Relaxed surfaces of Hf2Al3C4 (P63/mmc)

Miller indices refer to the conventional cell with roughly a = 3.3 Å, c = 22.0 Å. A slab's termination, or an adsorbate's site, needn't be the most stable one. Unless it was free, the lattice is the bulk crystal's, which may come from another functional.

A (0001) slab with H added as an adsorbate (Al18C24HHf12), relaxed in RPBE with the first 45 atoms held:
55
Lattice="0 5.8141 0 -5.0351 2.907 0 0 0 35.2661" pbc="T T F"
Al -1.678 0.969 6.046
Al -3.357 3.876 6.046
Al 0 3.876 6.046
C 0 0 6.241
C -1.678 2.907 6.241
C -3.357 5.814 6.241
Al 0 0 8.232
Al -1.678 2.907 8.232
Al -3.357 5.814 8.232
C -1.678 0.969 9.137
C -3.357 3.876 9.137
C 0 3.876 9.137
Hf -3.357 1.938 10.542
Hf 0 1.938 10.542
Hf -1.678 4.845 10.542
C 0 0 11.827
C -1.678 2.907 11.827
C -3.357 5.814 11.827
Hf -1.678 0.969 13.112
Hf -3.357 3.876 13.112
Hf 0 3.876 13.112
C -3.357 1.938 14.657
C 0 1.938 14.657
C -1.678 4.845 14.657
Al 0 0 15.362
Al -1.678 2.907 15.362
Al -3.357 5.814 15.362
C 0 0 17.404
Al -3.357 1.938 17.404
Al 0 1.938 17.404
C -1.678 2.907 17.404
Al -1.678 4.845 17.404
C -3.357 5.814 17.404
Al 0 0 19.445
Al -1.678 2.907 19.445
Al -3.357 5.814 19.445
C -3.357 1.938 20.15
C 0 1.938 20.15
C -1.678 4.845 20.15
Hf -1.678 0.969 21.696
Hf -3.357 3.876 21.696
Hf 0 3.876 21.696
C 0 0 22.981
C -1.678 2.907 22.981
C -3.357 5.814 22.981
Hf -3.371 1.947 24.25
Hf 0 1.921 24.25
Hf -1.664 4.854 24.25
C -1.691 0.976 25.841
C -3.345 3.883 25.841
C 0 3.863 25.84
Al -1.678 2.907 26.423
Al -3.357 5.814 26.423
Al 0 0 26.649
H 0 5.813 28.262

A (0001) slab with H added as an adsorbate (Al18C24HHf12), relaxed in RPBE with the first 42 atoms held:
55
Lattice="0 5.8141 0 -5.0351 2.907 0 0 0 35.2661" pbc="T T F"
Al 0 0 6.288
Al -1.678 2.907 6.288
Al -3.357 5.814 6.288
C -1.678 0.969 6.881
C -3.357 3.876 6.881
C 0 3.876 6.881
Hf -3.357 1.938 8.534
Hf 0 1.938 8.534
Hf -1.678 4.845 8.534
C 0 0 9.785
C -1.678 2.907 9.785
C -3.357 5.814 9.785
Hf -1.678 0.969 11.07
Hf -3.357 3.876 11.07
Hf 0 3.876 11.07
C -3.357 1.938 12.616
C 0 1.938 12.616
C -1.678 4.845 12.616
Al 0 0 13.321
Al -1.678 2.907 13.321
Al -3.357 5.814 13.321
C 0 0 15.362
Al -3.357 1.938 15.362
Al 0 1.938 15.362
C -1.678 2.907 15.362
Al -1.678 4.845 15.362
C -3.357 5.814 15.362
Al 0 0 17.404
Al -1.678 2.907 17.404
Al -3.357 5.814 17.404
C -3.357 1.938 18.109
C 0 1.938 18.109
C -1.678 4.845 18.109
Hf -1.678 0.969 19.654
Hf -3.357 3.876 19.654
Hf 0 3.876 19.654
C 0 0 20.939
C -1.678 2.907 20.939
C -3.357 5.814 20.939
Hf -3.357 1.938 22.224
Hf 0 1.938 22.224
Hf -1.678 4.845 22.224
C -1.678 0.987 23.714
C -3.34 3.866 23.715
C -0.016 3.867 23.714
Al 0 0.001 24.498
Al -1.677 2.906 24.51
Al -3.358 5.814 24.498
C -0.003 0.002 26.5
C -3.36 5.815 26.5
C -1.681 2.908 26.577
Al -3.421 3.913 26.587
Al -1.682 6.71 26.579
Al -4.974 6.823 26.579
H -1.648 2.89 27.692

A (0001) slab with NH2 added as an adsorbate (Al18C24H2Hf12N), relaxed in RPBE with the first 45 atoms held:
57
Lattice="0 5.8141 0 -5.0351 2.907 0 0 0 35.2661" pbc="T T F"
Al -1.678 0.969 6.046
Al -3.357 3.876 6.046
Al 0 3.876 6.046
C 0 0 6.241
C -1.678 2.907 6.241
C -3.357 5.814 6.241
Al 0 0 8.232
Al -1.678 2.907 8.232
Al -3.357 5.814 8.232
C -1.678 0.969 9.137
C -3.357 3.876 9.137
C 0 3.876 9.137
Hf -3.357 1.938 10.542
Hf 0 1.938 10.542
Hf -1.678 4.845 10.542
C 0 0 11.827
C -1.678 2.907 11.827
C -3.357 5.814 11.827
Hf -1.678 0.969 13.112
Hf -3.357 3.876 13.112
Hf 0 3.876 13.112
C -3.357 1.938 14.657
C 0 1.938 14.657
C -1.678 4.845 14.657
Al 0 0 15.362
Al -1.678 2.907 15.362
Al -3.357 5.814 15.362
C 0 0 17.404
Al -3.357 1.938 17.404
Al 0 1.938 17.404
C -1.678 2.907 17.404
Al -1.678 4.845 17.404
C -3.357 5.814 17.404
Al 0 0 19.445
Al -1.678 2.907 19.445
Al -3.357 5.814 19.445
C -3.357 1.938 20.15
C 0 1.938 20.15
C -1.678 4.845 20.15
Hf -1.678 0.969 21.696
Hf -3.357 3.876 21.696
Hf 0 3.876 21.696
C 0 0 22.981
C -1.678 2.907 22.981
C -3.357 5.814 22.981
Hf -3.372 1.947 24.246
Hf -5.034 4.83 24.25
Hf -1.666 4.851 24.251
C -3.347 3.891 25.833
C -0.009 3.859 25.831
C -1.674 6.779 25.855
Al -1.688 2.899 26.423
Al -3.357 5.827 26.423
Al -5.004 8.702 26.652
N -4.725 2.733 28.473
H -4.473 3.543 29.039
H -0.265 5.031 29.053

A (0001) slab with NH2 added as an adsorbate (Al18C24H2Hf12N), relaxed in RPBE with the first 45 atoms held:
57
Lattice="0 5.8141 0 -5.0351 2.907 0 0 0 35.2661" pbc="T T F"
Al -1.678 0.969 6.046
Al -3.357 3.876 6.046
Al 0 3.876 6.046
C 0 0 6.241
C -1.678 2.907 6.241
C -3.357 5.814 6.241
Al 0 0 8.232
Al -1.678 2.907 8.232
Al -3.357 5.814 8.232
C -1.678 0.969 9.137
C -3.357 3.876 9.137
C 0 3.876 9.137
Hf -3.357 1.938 10.542
Hf 0 1.938 10.542
Hf -1.678 4.845 10.542
C 0 0 11.827
C -1.678 2.907 11.827
C -3.357 5.814 11.827
Hf -1.678 0.969 13.112
Hf -3.357 3.876 13.112
Hf 0 3.876 13.112
C -3.357 1.938 14.657
C 0 1.938 14.657
C -1.678 4.845 14.657
Al 0 0 15.362
Al -1.678 2.907 15.362
Al -3.357 5.814 15.362
C 0 0 17.404
Al -3.357 1.938 17.404
Al 0 1.938 17.404
C -1.678 2.907 17.404
Al -1.678 4.845 17.404
C -3.357 5.814 17.404
Al 0 0 19.445
Al -1.678 2.907 19.445
Al -3.357 5.814 19.445
C -3.357 1.938 20.15
C 0 1.938 20.15
C -1.678 4.845 20.15
Hf -1.678 0.969 21.696
Hf -3.357 3.876 21.696
Hf 0 3.876 21.696
C 0 0 22.981
C -1.678 2.907 22.981
C -3.357 5.814 22.981
Hf -3.357 1.969 24.228
Hf -5.034 4.831 24.264
Hf -1.679 4.831 24.264
C -3.357 3.911 25.638
C -0.052 3.831 25.959
C -1.626 6.738 25.959
Al -3.357 5.786 26.424
Al -4.863 2.866 26.593
Al -1.851 2.866 26.593
N -3.357 2.77 28.101
H -3.357 3.643 28.645
H -3.357 2.013 28.797
